Relaxed crystal structures

RbCr3O5 (C2/m), relaxed in r2SCAN:
{"group": "C2/m", "cell": {"a": 16.622, "b": 2.994, "c": 10.082, "beta": 123.42}, "sites": [["Rb", "4i", 0.2457, 0, 0.828], ["Cr", "2a", 0, 0, 0], ["Cr", "2c", 0, 0, 0.5], ["Cr", "4i", 0.4792, 0, 0.2272], ["Cr", "4i", 0.6623, 0, 0.3906], ["O", "4i", 0.5679, 0, 0.1518], ["O", "4i", 0.0716, 0, 0.3868], ["O", "4i", 0.576, 0, 0.6479], ["O", "4i", 0.088, 0, 0.9168], ["O", "4i", 0.7647, 0, 0.6154]]}

RbCr3O5 (P21/m), relaxed in r2SCAN:
{"group": "P2_1/m", "cell": {"a": 7.341, "b": 2.994, "c": 10.098, "beta": 108.13}, "sites": [["Rb", "2e", 0.5228, 0.75, 0.8403], ["Cr", "2e", 0.9863, 0.75, 0.1196], ["Cr", "2e", 0.9594, 0.25, 0.3616], ["Cr", "2e", 0.3253, 0.25, 0.4334], ["O", "2e", 0.1272, 0.25, 0.245], ["O", "2e", 0.1504, 0.75, 0.4787], ["O", "2e", 0.8255, 0.75, 0.2538], ["O", "2e", 0.8487, 0.25, 0.0035], ["O", "2e", 0.5332, 0.25, 0.6095]]}

RbCrO2 (P63/mmc), relaxed in r2SCAN:
{"group": "P6_3/mmc", "cell": {"a": 3.105, "c": 12.406}, "sites": [["Cr", "2a", 0, 0, 0], ["Rb", "2d", "1/3", "2/3", 0.75], ["O", "4f", "1/3", "2/3", 0.0801]]}

Rb2Cr4O7 (P21/m), relaxed in r2SCAN:
{"group": "P2_1/m", "cell": {"a": 9.848, "b": 3.025, "c": 10.607, "beta": 97.65}, "sites": [["Rb", "2e", 0.786, 0.75, 0.7052], ["Rb", "2e", 0.6002, 0.25, 0.8989], ["Cr", "2e", 0.9099, 0.75, 0.0757], ["Cr", "2e", 0.723, 0.25, 0.2257], ["Cr", "2e", 0.577, 0.75, 0.4153], ["Cr", "2e", 0.9244, 0.25, 0.3959], ["O", "2e", 0.9208, 0.25, 0.2038], ["O", "2e", 0.7753, 0.75, 0.3617], ["O", "2e", 0.6084, 0.25, 0.5375], ["O", "2e", 0.5445, 0.25, 0.286], ["O", "2e", 0.7012, 0.75, 0.1061], ["O", "2e", 0.8932, 0.25, 0.9507], ["O", "2e", 0.9493, 0.25, 0.5808]]}

RbCr3O5 (P21/m), relaxed in r2SCAN:
{"group": "P2_1/m", "cell": {"a": 7.679, "b": 2.996, "c": 10.105, "beta": 115.18}, "sites": [["Rb", "2e", 0.469, 0.75, 0.6519], ["Cr", "2e", -0.0085, 0.75, 0.6223], ["Cr", "2e", 0.9676, 0.25, 0.8659], ["Cr", "2e", 0.3326, 0.25, 0.9826], ["O", "2e", 0.1578, 0.25, 0.0843], ["O", "2e", 0.1439, 0.75, 0.85], ["O", "2e", 0.1382, 0.25, 0.5907], ["O", "2e", 0.8347, 0.25, 0.6576], ["O", "2e", 0.5199, 0.25, 0.9012]]}

Rb2O2 (Immm), relaxed in HSE06:
{"group": "Immm", "cell": {"a": 4.217, "b": 7.11, "c": 5.999}, "sites": [["Rb", "4g", 0, 0.2594, 0], ["O", "4i", 0, 0, 0.3764]]}

Rb3Cr7O12 (C2/m), relaxed in r2SCAN:
{"group": "C2/m", "cell": {"a": 17.684, "b": 3.012, "c": 9.832, "beta": 94.13}, "sites": [["Rb", "4i", 0.3716, 0, 0.2668], ["Rb", "2c", 0, 0, 0.5], ["Cr", "2a", 0, 0, 0], ["Cr", "4i", 0.5844, 0, 0.2192], ["Cr", "4i", 0.1969, 0, 0.4055], ["Cr", "4i", 0.6877, 0, 0.054], ["O", "4i", 0.5739, 0, 0.0151], ["O", "4i", 0.1657, 0, 0.1963], ["O", "4i", 0.7695, 0, 0.4002], ["O", "4i", 0.6189, 0, 0.4118], ["O", "4i", 0.0126, 0, 0.2098], ["O", "4i", 0.798, 0, 0.0678]]}

Rb3Cr7O12 (C2/m), relaxed in r2SCAN:
{"group": "C2/m", "cell": {"a": 16.484, "b": 3.013, "c": 10.595, "beta": 95.91}, "sites": [["Rb", "4i", 0.1227, 0, 0.7417], ["Rb", "2d", 0, 0.5, 0.5], ["Cr", "2a", 0, 0, 0], ["Cr", "4i", 0.5863, 0, 0.2175], ["Cr", "4i", 0.1965, 0, 0.4059], ["Cr", "4i", 0.7051, 0, 0.0884], ["O", "4i", 0.7042, 0, 0.2798], ["O", "4i", 0.116, 0, 0.0906], ["O", "4i", 0.4813, 0, 0.1182], ["O", "4i", 0.0737, 0, 0.3313], ["O", "4i", 0.6856, 0, 0.5264], ["O", "4i", 0.7196, 0, 0.9086]]}

Rb3Cr7O12 (C2/m), relaxed in r2SCAN:
{"group": "C2/m", "cell": {"a": 14.465, "b": 3.011, "c": 12.085, "beta": 88.33}, "sites": [["Rb", "4i", 0.417, 0, 0.2656], ["Rb", "2c", 0, 0, 0.5], ["Cr", "2a", 0, 0, 0], ["Cr", "4i", 0.6669, 0, 0.9918], ["Cr", "4i", 0.6574, 0, 0.2095], ["Cr", "4i", 0.2165, 0, 0.4071], ["O", "4i", 0.5551, 0, 0.0869], ["O", "4i", 0.2133, 0, 0.0955], ["O", "4i", 0.1166, 0, 0.9133], ["O", "4i", 0.7571, 0, 0.3087], ["O", "4i", 0.108, 0, 0.2958], ["O", "4i", 0.6696, 0, 0.5042]]}
